Relaxed surfaces of Ni2Pd3 (P4/nmm)

Miller indices refer to the conventional cell with roughly a = 2.7 Å, c = 18.0 Å. A slab's termination, or an adsorbate's site, needn't be the most stable one. Unless it was free, the lattice is the bulk crystal's, which may come from another functional.

A (001) slab (4 Ni and 6 Pd atoms, net moment 5.3 μB), relaxed in r2SCAN:
10
Lattice="2.7264 0 0 0 2.7264 0 0 0 30.1355" pbc="T T F"
Pd 0.682 0.682 7.164
Ni 2.045 2.045 8.849
Pd 0.682 0.682 10.566
Pd 2.045 2.045 12.612
Ni 0.682 0.682 14.357
Ni 2.045 2.045 15.779
Pd 0.682 0.682 17.523
Pd 2.045 2.045 19.57
Ni 0.682 0.682 21.286
Pd 2.045 2.045 22.972

A (105) slab (20 Ni and 30 Pd atoms, net moment 27.8 μB), relaxed in r2SCAN:
50
Lattice="2.7264 0 0 0 22.5064 0 0 0 23.2387" pbc="T T F"
Pd 2.045 0.679 7.205
Pd 0.682 7.524 7.182
Pd 2.045 14.38 7.229
Pd 0.682 3.156 7.277
Ni 2.045 5.319 7.284
Pd 2.045 10.006 7.26
Ni 0.682 12.18 7.265
Ni 0.682 20.958 7.341
Pd 0.682 16.832 7.403
Ni 2.045 18.99 7.515
Ni 2.045 3.698 9.382
Pd 0.682 5.92 9.398
Ni 0.682 10.529 9.364
Pd 2.045 12.753 9.388
Ni 0.682 19.351 9.425
Pd 2.045 21.581 9.424
Pd 0.682 1.49 9.495
Pd 2.045 8.327 9.477
Pd 0.682 15.177 9.56
Ni 2.045 17.361 9.574
Pd 0.682 4.228 11.512
Pd 2.045 11.052 11.495
Ni 0.682 17.706 11.532
Pd 2.045 19.925 11.538
Ni 2.045 2.059 11.628
Ni 0.682 8.888 11.611
Pd 2.045 6.719 11.727
Pd 0.682 13.529 11.701
Ni 2.045 15.748 11.707
Pd 0.682 22.402 11.744
Pd 2.045 9.457 13.744
Ni 0.682 16.092 13.664
Pd 2.045 18.277 13.679
Pd 0.682 2.62 13.762
Pd 2.045 5.027 13.84
Pd 0.682 11.873 13.814
Ni 2.045 14.103 13.813
Ni 2.045 0.418 13.874
Ni 0.682 7.25 13.857
Pd 0.682 20.701 13.851
Ni 0.682 14.463 15.724
Pd 2.045 16.621 15.836
Ni 2.045 12.495 15.898
Pd 0.682 0.941 15.979
Ni 0.682 5.628 15.955
Pd 2.045 7.791 15.962
Pd 0.682 10.268 16.034
Pd 0.682 19.073 16.01
Ni 2.045 21.274 15.974
Pd 2.045 3.423 16.057

A (103) slab (20 Ni and 30 Pd atoms, net moment 28.1 μB), relaxed in r2SCAN:
50
Lattice="2.7264 0 0 0 19.6878 0 0 0 26.2927" pbc="T T F"
Pd 0.682 6.712 7.105
Ni 2.045 17.21 7.735
Ni 2.045 4.677 7.76
Pd 0.682 15.038 7.793
Pd 2.045 12.581 8.078
Pd 0.682 2.575 8.196
Ni 0.682 10.409 8.526
Pd 2.045 0.146 8.581
Pd 2.045 8.277 8.955
Ni 0.682 17.869 9.52
Pd 0.682 5.883 9.636
Ni 2.045 15.891 9.841
Ni 2.045 3.663 10.106
Pd 0.682 13.752 10.223
Pd 2.045 11.343 10.504
Pd 0.682 1.506 10.702
Ni 0.682 9.186 10.905
Pd 2.045 18.91 11.324
Pd 2.045 7.147 11.704
Ni 0.682 16.69 11.732
Pd 0.682 4.717 12.067
Ni 2.045 14.766 12.217
Ni 2.045 2.594 12.587
Pd 0.682 12.566 12.603
Pd 2.045 10.073 12.921
Pd 0.682 0.554 13.372
Ni 0.682 8.032 13.706
Pd 2.045 17.748 13.69
Ni 0.682 15.548 14.076
Pd 2.045 5.909 14.226
Pd 0.682 3.479 14.588
Ni 2.045 13.624 14.56
Pd 0.682 11.404 14.968
Ni 2.045 1.44 15.387
Pd 2.045 9.12 15.591
Pd 0.682 18.971 15.788
Pd 2.045 16.563 16.07
Ni 0.682 6.964 16.187
Ni 0.682 14.423 16.452
Pd 2.045 4.744 16.656
Ni 2.045 12.445 16.772
Pd 0.682 2.349 17.338
Pd 0.682 10.481 17.712
Ni 2.045 0.218 17.767
Pd 2.045 8.052 18.096
Pd 0.682 17.733 18.215
Ni 0.682 5.949 18.532
Pd 2.045 15.276 18.5
Ni 0.682 13.104 18.558
Pd 2.045 3.915 19.188

A (100) slab (16 Ni and 24 Pd atoms, net moment 22.5 μB), relaxed in r2SCAN:
40
Lattice="2.7264 0 0 0 17.9084 0 0 0 23.8223" pbc="T T F"
Pd 0.682 10.225 7.144
Pd 0.682 2.233 7.203
Pd 0.682 13.27 7.197
Ni 0.682 6.242 7.302
Ni 0.682 17.281 7.473
Pd 2.045 4.394 8.319
Pd 2.045 8.099 8.313
Pd 2.045 15.375 8.405
Ni 2.045 11.689 8.645
Ni 2.045 0.782 8.744
Ni 0.682 6.267 9.646
Pd 0.682 2.564 9.919
Pd 0.682 9.946 9.907
Pd 0.682 13.426 9.908
Ni 0.682 17.085 9.907
Ni 2.045 0.715 11.246
Pd 2.045 4.635 11.154
Pd 2.045 7.92 11.166
Ni 2.045 11.661 11.261
Pd 2.045 15.38 11.271
Pd 0.682 2.528 12.552
Ni 0.682 6.247 12.562
Ni 0.682 17.193 12.576
Pd 0.682 9.988 12.656
Pd 0.682 13.273 12.668
Ni 2.045 0.824 13.916
Pd 2.045 4.482 13.914
Pd 2.045 7.963 13.915
Pd 2.045 15.344 13.903
Ni 2.045 11.641 14.176
Ni 0.682 17.127 15.078
Ni 0.682 6.219 15.177
Pd 0.682 2.533 15.417
Pd 0.682 9.809 15.509
Pd 0.682 13.514 15.503
Ni 2.045 0.627 16.35
Ni 2.045 11.666 16.52
Pd 2.045 4.638 16.625
Pd 2.045 15.676 16.62
Pd 2.045 7.683 16.678
